Relaxed surfaces of NiIrGe2 (C2/m)

Miller indices refer to the conventional cell with roughly a = 12.0 Å, b = 3.9 Å, c = 5.0 Å, beta = 101.0°. A slab's termination, or an adsorbate's site, needn't be the most stable one. Unless it was free, the lattice is the bulk crystal's, which may come from another functional.

A (510) slab (16 Ge, 8 Ir and 8 Ni atoms), relaxed in RPBE:
32
Lattice="5.1519 0 0 -0.8946 11.5107 0 0 0 21.4295" pbc="T T F"
Ge 0.352 3.636 7.217
Ni 1.695 1.646 7.619
Ge 2.97 6.13 7.648
Ge 2.053 11.043 7.648
Ni 4.139 1.663 7.668
Ir 0.37 6.055 7.681
Ge -0.549 8.434 7.685
Ir 1.993 8.496 7.761
Ge 0.336 0.26 8.955
Ge 2.937 2.817 9.416
Ni 3.38 9.782 9.587
Ni 0.853 9.944 9.649
Ir 0.348 2.782 9.666
Ge 4.703 5.226 9.924
Ir 2.153 5.203 9.968
Ge 2.022 7.798 10.143
Ge -0.448 8.68 11.287
Ir -0.58 11.276 11.461
Ge 2.023 11.253 11.506
Ir 2.12 2.186 11.763
Ni 0.721 6.535 11.781
Ni 3.346 6.697 11.843
Ge 4.683 2.151 12.013
Ge 2.132 4.708 12.474
Ir -0.419 7.982 13.668
Ge 2.123 8.045 13.745
Ir 1.204 10.424 13.748
Ni 0.773 3.323 13.81
Ni 3.481 3.305 13.761
Ge 4.673 5.436 13.781
Ge 3.755 10.349 13.781
Ge 2.116 1.332 14.213

A (510) slab with H added as an adsorbate (16 Ge, 1 H, 8 Ir and 8 Ni atoms), relaxed in RPBE with the first 16 atoms held:
33
Lattice="5.1519 0 0 -0.8946 11.5107 0 0 0 21.4295" pbc="T T F"
Ge 0.352 3.636 5.967
Ni 1.695 1.646 6.369
Ni 4.139 1.663 6.418
Ir 0.37 6.055 6.431
Ge 2.97 6.13 6.398
Ge -0.549 8.434 6.435
Ge 2.053 11.043 6.398
Ir 1.993 8.496 6.511
Ge 0.336 0.26 7.705
Ge 2.937 2.817 8.166
Ni 3.38 9.782 8.337
Ir 0.348 2.782 8.416
Ni 0.853 9.944 8.399
Ir 2.153 5.203 8.718
Ge 4.703 5.226 8.674
Ge 2.022 7.798 8.893
Ge -0.453 8.671 10.035
Ir -0.582 11.271 10.218
Ge 2.017 11.247 10.264
Ir 2.11 2.199 10.527
Ni 0.727 6.529 10.522
Ni 3.335 6.685 10.598
Ge 4.658 2.153 10.721
Ge 2.123 4.676 11.26
Ge 4.671 5.432 12.446
Ir -0.411 7.98 12.413
Ge 2.126 8.031 12.502
Ge 3.754 10.335 12.535
Ir 1.205 10.41 12.514
Ni 3.484 3.241 12.588
Ni 0.742 3.264 12.641
Ge 2.112 1.305 12.96
H 4.66 2.632 13.541

A (510) slab with H added as an adsorbate (16 Ge, 1 H, 8 Ir and 8 Ni atoms), relaxed in RPBE with the first 16 atoms held:
33
Lattice="5.1519 0 0 -0.8946 11.5107 0 0 0 21.4295" pbc="T T F"
Ge 0.352 3.636 5.967
Ni 1.695 1.646 6.369
Ni 4.139 1.663 6.418
Ir 0.37 6.055 6.431
Ge 2.97 6.13 6.398
Ge -0.549 8.434 6.435
Ge 2.053 11.043 6.398
Ir 1.993 8.496 6.511
Ge 0.336 0.26 7.705
Ge 2.937 2.817 8.166
Ni 3.38 9.782 8.337
Ir 0.348 2.782 8.416
Ni 0.853 9.944 8.399
Ir 2.153 5.203 8.718
Ge 4.703 5.226 8.674
Ge 2.022 7.798 8.893
Ge -0.438 8.684 10.054
Ge 2.037 11.25 10.241
Ir -0.564 11.251 10.222
Ir 2.127 2.168 10.497
Ni 0.74 6.567 10.556
Ni 3.374 6.696 10.555
Ge 4.691 2.142 10.761
Ge 2.132 4.708 11.223
Ge 2.092 8.007 12.394
Ni 0.784 3.311 12.549
Ni 3.478 3.291 12.498
Ir -0.46 7.876 12.544
Ge 3.766 10.335 12.509
Ir 1.227 10.423 12.488
Ge 4.669 5.387 12.577
Ge 2.125 1.322 12.958
H -0.519 8.011 14.155
